Relaxed structures from a DFT study of cyclo[CH2CH2CH2CH2CH2CH] adsorbed on Co(0001)

They can include metastable forms and reference structures, such as a clean host or a free molecule. Learned potentials proposed many of the starting structures, and made any amorphous part.

A slab (C6Co64H11, net moment 103.6 μB), relaxed in rev-vdW-DF2 with the first 32 atoms held:
81
Lattice="9.913 0 0 -4.9565 8.5849 0 0 0 25" pbc="T T F"
Co 0 1.431 6
Co 2.478 1.431 6
Co 4.957 1.431 6
Co 7.435 1.431 6
Co -1.239 3.577 6
Co 1.239 3.577 6
Co 3.717 3.577 6
Co 6.196 3.577 6
Co -2.478 5.723 6
Co 0 5.723 6
Co 2.478 5.723 6
Co 4.957 5.723 6
Co -3.717 7.87 6
Co -1.239 7.87 6
Co 1.239 7.87 6
Co 3.717 7.87 6
Co 1.239 0.715 8.001
Co 3.717 0.715 8.001
Co 6.196 0.715 8.001
Co 8.674 0.715 8.001
Co 0 2.862 8.001
Co 2.478 2.862 8.001
Co 4.957 2.862 8.001
Co 7.435 2.862 8.001
Co -1.239 5.008 8.001
Co 1.239 5.008 8.001
Co 3.717 5.008 8.001
Co 6.196 5.008 8.001
Co -2.478 7.154 8.001
Co 0 7.154 8.001
Co 2.478 7.154 8.001
Co 4.957 7.154 8.001
Co 0.007 1.426 10.037
Co 2.488 1.425 10.035
Co 4.964 1.423 10.037
Co 7.442 1.422 10.037
Co -1.233 3.572 10.034
Co 1.247 3.573 10.035
Co 3.727 3.572 10.034
Co 6.203 3.571 10.037
Co 0.01 5.718 10.031
Co 2.485 5.719 10.037
Co 4.966 5.724 10.048
Co -1.242 7.856 10.038
Co 1.247 7.864 10.039
Co 3.732 7.857 10.048
Co -2.471 5.731 10.051
Co -3.704 7.857 10.065
Co 3.732 0.705 11.966
Co 6.202 0.707 11.981
Co 8.667 0.722 11.971
Co 1.249 0.751 11.978
Co 4.955 2.847 11.977
Co 7.446 2.845 11.974
Co 0.002 2.869 11.975
Co 2.487 2.87 11.971
Co -1.22 5.007 11.966
Co 1.247 5.006 11.977
Co 3.709 4.996 11.968
Co 6.207 4.968 11.972
Co -0.01 7.15 11.969
Co 2.478 7.15 11.981
Co 4.969 7.154 12.026
Co -2.524 7.147 12.08
C -3.653 7.143 13.847
H 5.104 7.143 13.785
H 1.407 0.755 14.126
H 6.357 4.949 14.133
H -1.212 5.797 14.365
H -1.209 8.494 14.369
C -3.346 5.892 14.692
C -3.344 8.397 14.688
C -1.914 5.875 15.223
C -1.914 8.415 15.225
H -4.051 8.424 15.545
H 5.863 5.872 15.551
H 3.201 0.727 15.844
H -1.752 4.977 15.841
C -1.596 7.144 16.019
H -0.538 7.145 16.324
H -2.193 7.143 16.95

A slab (C6Co64H11, net moment 103.7 μB), relaxed in rev-vdW-DF2 with the first 32 atoms held:
81
Lattice="9.913 0 0 -4.9565 8.5849 0 0 0 25" pbc="T T F"
Co 0 1.431 6
Co 2.478 1.431 6
Co 4.957 1.431 6
Co 7.435 1.431 6
Co -1.239 3.577 6
Co 1.239 3.577 6
Co 3.717 3.577 6
Co 6.196 3.577 6
Co -2.478 5.723 6
Co 0 5.723 6
Co 2.478 5.723 6
Co 4.957 5.723 6
Co -3.717 7.87 6
Co -1.239 7.87 6
Co 1.239 7.87 6
Co 3.717 7.87 6
Co 1.239 0.715 8.001
Co 3.717 0.715 8.001
Co 6.196 0.715 8.001
Co 8.674 0.715 8.001
Co 0 2.862 8.001
Co 2.478 2.862 8.001
Co 4.957 2.862 8.001
Co 7.435 2.862 8.001
Co -1.239 5.008 8.001
Co 1.239 5.008 8.001
Co 3.717 5.008 8.001
Co 6.196 5.008 8.001
Co -2.478 7.154 8.001
Co 0 7.154 8.001
Co 2.478 7.154 8.001
Co 4.957 7.154 8.001
Co 0.006 1.423 10.037
Co 2.485 1.425 10.033
Co 4.964 1.425 10.037
Co 7.444 1.423 10.035
Co -1.231 3.572 10.037
Co 1.246 3.572 10.035
Co 3.727 3.574 10.036
Co 6.205 3.571 10.031
Co 0.008 5.722 10.049
Co 2.488 5.718 10.037
Co 4.964 5.72 10.033
Co -3.701 7.858 10.04
Co 1.241 7.856 10.045
Co 3.727 7.864 10.04
Co -2.469 5.732 10.052
Co -1.236 7.858 10.065
Co 1.236 0.71 11.965
Co 6.213 0.72 11.969
Co 8.681 0.705 11.983
Co 3.716 0.75 11.98
Co 0.013 2.846 11.977
Co 7.434 2.845 11.973
Co 2.482 2.871 11.971
Co 4.967 2.868 11.976
Co -1.239 4.968 11.974
Co 1.261 4.995 11.969
Co 3.726 5.008 11.98
Co 6.189 5.005 11.962
Co 2.489 7.148 11.98
Co -0.002 7.153 12.025
Co 4.981 7.151 11.977
Co -2.429 7.145 12.081
C -1.296 7.137 13.823
H -0.137 7.142 13.802
H 3.598 0.744 14.102
H -1.344 4.941 14.092
C -1.622 5.874 14.641
C -1.632 8.393 14.647
H -2.713 5.813 14.803
H -2.724 8.447 14.807
H 0.203 5.821 15.8
H 0.19 8.456 15.81
C -0.885 5.87 15.99
C -0.898 8.395 15.997
H 3.781 0.712 16.567
H -1.152 4.962 16.554
C -1.213 7.128 16.796
H -2.286 7.122 17.059
H -0.655 7.128 17.746

A slab (C6Co64H11, net moment 103.6 μB), relaxed in rev-vdW-DF2 with the first 32 atoms held:
81
Lattice="9.913 0 0 -4.9565 8.5849 0 0 0 25" pbc="T T F"
Co 0 1.431 6
Co 2.478 1.431 6
Co 4.957 1.431 6
Co 7.435 1.431 6
Co -1.239 3.577 6
Co 1.239 3.577 6
Co 3.717 3.577 6
Co 6.196 3.577 6
Co -2.478 5.723 6
Co 0 5.723 6
Co 2.478 5.723 6
Co 4.957 5.723 6
Co -3.717 7.87 6
Co -1.239 7.87 6
Co 1.239 7.87 6
Co 3.717 7.87 6
Co 1.239 0.715 8.001
Co 3.717 0.715 8.001
Co 6.196 0.715 8.001
Co 8.674 0.715 8.001
Co 0 2.862 8.001
Co 2.478 2.862 8.001
Co 4.957 2.862 8.001
Co 7.435 2.862 8.001
Co -1.239 5.008 8.001
Co 1.239 5.008 8.001
Co 3.717 5.008 8.001
Co 6.196 5.008 8.001
Co -2.478 7.154 8.001
Co 0 7.154 8.001
Co 2.478 7.154 8.001
Co 4.957 7.154 8.001
Co 0.007 1.426 10.037
Co 2.487 1.431 10.048
Co 7.445 1.425 10.032
Co -1.231 3.571 10.039
Co 1.253 3.564 10.047
Co 6.192 3.563 10.038
Co -2.47 5.716 10.037
Co 0.007 5.714 10.037
Co 2.485 5.718 10.037
Co 4.966 5.717 10.035
Co -3.708 7.864 10.034
Co -1.232 7.863 10.037
Co 1.245 7.864 10.034
Co 3.725 7.865 10.036
Co 4.963 1.438 10.052
Co 3.731 3.564 10.065
Co 1.23 0.703 11.968
Co 3.728 0.675 11.972
Co 6.215 0.715 11.966
Co 8.681 0.714 11.977
Co 0 2.858 11.981
Co 2.491 2.862 12.026
Co 7.425 2.858 11.969
Co -1.233 4.999 11.981
Co 1.233 5.014 11.972
Co 3.727 5.043 11.977
Co 6.209 4.997 11.965
Co -2.48 7.139 11.977
Co 0.012 7.137 11.974
Co 2.48 7.161 11.975
Co 4.965 7.162 11.971
Co 4.91 2.854 12.08
H 2.624 2.845 13.784
C 3.78 2.835 13.847
H 3.86 0.636 14.117
H 3.9 5.027 14.141
H 6.21 1.465 14.357
H 6.233 4.162 14.38
C 4.076 1.575 14.681
C 4.098 4.08 14.697
C 5.507 1.542 15.215
C 5.528 4.082 15.234
H 3.37 1.552 15.54
H 3.391 4.105 15.554
H 5.662 0.638 15.826
H 5.694 4.973 15.861
C 5.834 2.803 16.02
H 6.893 2.792 16.326
H 5.237 2.8 16.951

A slab (C6Co64H11, net moment 103.5 μB), relaxed in rev-vdW-DF2 with the first 32 atoms held:
81
Lattice="9.913 0 0 -4.9565 8.5849 0 0 0 25" pbc="T T F"
Co 0 1.431 6
Co 2.478 1.431 6
Co 4.957 1.431 6
Co 7.435 1.431 6
Co -1.239 3.577 6
Co 1.239 3.577 6
Co 3.717 3.577 6
Co 6.196 3.577 6
Co -2.478 5.723 6
Co 0 5.723 6
Co 2.478 5.723 6
Co 4.957 5.723 6
Co -3.717 7.87 6
Co -1.239 7.87 6
Co 1.239 7.87 6
Co 3.717 7.87 6
Co 1.239 0.715 8.001
Co 3.717 0.715 8.001
Co 6.196 0.715 8.001
Co 8.674 0.715 8.001
Co 0 2.862 8.001
Co 2.478 2.862 8.001
Co 4.957 2.862 8.001
Co 7.435 2.862 8.001
Co -1.239 5.008 8.001
Co 1.239 5.008 8.001
Co 3.717 5.008 8.001
Co 6.196 5.008 8.001
Co -2.478 7.154 8.001
Co 0 7.154 8.001
Co 2.478 7.154 8.001
Co 4.957 7.154 8.001
Co 0.009 1.425 10.035
Co 2.489 1.429 10.039
Co 4.964 1.445 10.05
Co 7.447 1.424 10.028
Co -1.23 3.573 10.037
Co 1.25 3.572 10.038
Co 6.187 3.563 10.05
Co -2.471 5.718 10.04
Co 0.008 5.719 10.038
Co 2.488 5.717 10.038
Co 4.963 5.715 10.039
Co -3.707 7.863 10.036
Co -1.231 7.866 10.04
Co 1.247 7.864 10.037
Co 3.727 7.864 10.034
Co 3.738 3.565 10.06
Co 1.239 0.705 11.97
Co 3.728 0.702 11.972
Co 6.211 0.702 11.96
Co 8.686 0.708 11.975
Co 0.001 2.857 11.976
Co 2.474 2.861 11.984
Co 7.454 2.855 11.96
Co -1.228 5.007 11.981
Co 1.233 5.011 11.972
Co 3.716 5.011 11.984
Co 6.213 5.006 11.972
Co 0.006 7.145 11.981
Co -2.473 7.151 11.983
Co 2.483 7.156 11.976
Co 4.966 7.16 11.97
Co 4.97 2.854 12.113
H 2.327 2.829 14.048
H 3.67 5.159 14.047
C 5.193 2.728 14.141
H 6.153 2.174 14.199
H 3.943 0.933 14.337
H 6.12 4.709 14.334
C 4.12 1.9 14.854
C 5.373 4.072 14.853
C 2.806 2.646 15.048
C 4.069 4.836 15.047
H 2.076 2.022 15.59
H 4.244 5.78 15.588
C 2.997 3.995 15.738
H 2.043 4.546 15.772
H 4.511 1.626 15.859
H 5.808 3.872 15.857
H 3.301 3.821 16.786

A slab (C6Co64H11, net moment 103.9 μB), relaxed in rev-vdW-DF2 with the first 32 atoms held:
81
Lattice="9.913 0 0 -4.9565 8.5849 0 0 0 25" pbc="T T F"
Co 0 1.431 6
Co 2.478 1.431 6
Co 4.957 1.431 6
Co 7.435 1.431 6
Co -1.239 3.577 6
Co 1.239 3.577 6
Co 3.717 3.577 6
Co 6.196 3.577 6
Co -2.478 5.723 6
Co 0 5.723 6
Co 2.478 5.723 6
Co 4.957 5.723 6
Co -3.717 7.87 6
Co -1.239 7.87 6
Co 1.239 7.87 6
Co 3.717 7.87 6
Co 1.239 0.715 8.001
Co 3.717 0.715 8.001
Co 6.196 0.715 8.001
Co 8.674 0.715 8.001
Co 0 2.862 8.001
Co 2.478 2.862 8.001
Co 4.957 2.862 8.001
Co 7.435 2.862 8.001
Co -1.239 5.008 8.001
Co 1.239 5.008 8.001
Co 3.717 5.008 8.001
Co 6.196 5.008 8.001
Co -2.478 7.154 8.001
Co 0 7.154 8.001
Co 2.478 7.154 8.001
Co 4.957 7.154 8.001
Co 0 1.419 10.044
Co 2.487 1.426 10.038
Co 4.971 1.419 10.045
Co -1.226 3.573 10.029
Co 1.248 3.569 10.035
Co 3.723 3.569 10.034
Co 6.203 3.572 10.024
Co -2.469 5.718 10.035
Co 0.01 5.72 10.03
Co 2.486 5.731 10.046
Co 4.966 5.717 10.027
Co -3.706 7.867 10.031
Co -1.228 7.864 10.032
Co 7.441 1.417 10.064
Co 1.256 7.873 10.075
Co 3.72 7.867 10.062
Co 7.443 2.901 11.95
Co 1.247 0.709 11.976
Co 3.719 0.711 11.969
Co 8.678 0.717 12.038
Co 0.007 2.862 11.974
Co 2.483 2.853 11.982
Co 4.957 2.862 11.956
Co -1.232 5.007 11.975
Co 1.234 4.985 11.961
Co 3.732 4.99 11.961
Co 6.202 5.006 11.973
Co -0.028 7.138 11.969
Co 2.483 7.137 12.049
Co 5 7.133 11.955
Co -2.472 7.15 11.978
Co 6.22 0.707 12.071
C 7.467 0.238 13.784
H 2.635 6.534 13.762
H 8.544 0.606 13.881
H 5.567 1.299 14.259
H 7.03 2.276 14.425
H 0.317 7.337 14.451
C 2.46 7.434 14.452
C 6.628 1.262 14.595
H 3.322 7.319 15.137
C 1.141 7.194 15.18
H 1.069 6.146 15.511
C 6.644 0.916 16.093
H 7.695 0.861 16.423
C 0.97 8.168 16.361
H -0.105 8.346 16.527
H 6.176 1.732 16.664
H 1.362 7.716 17.285
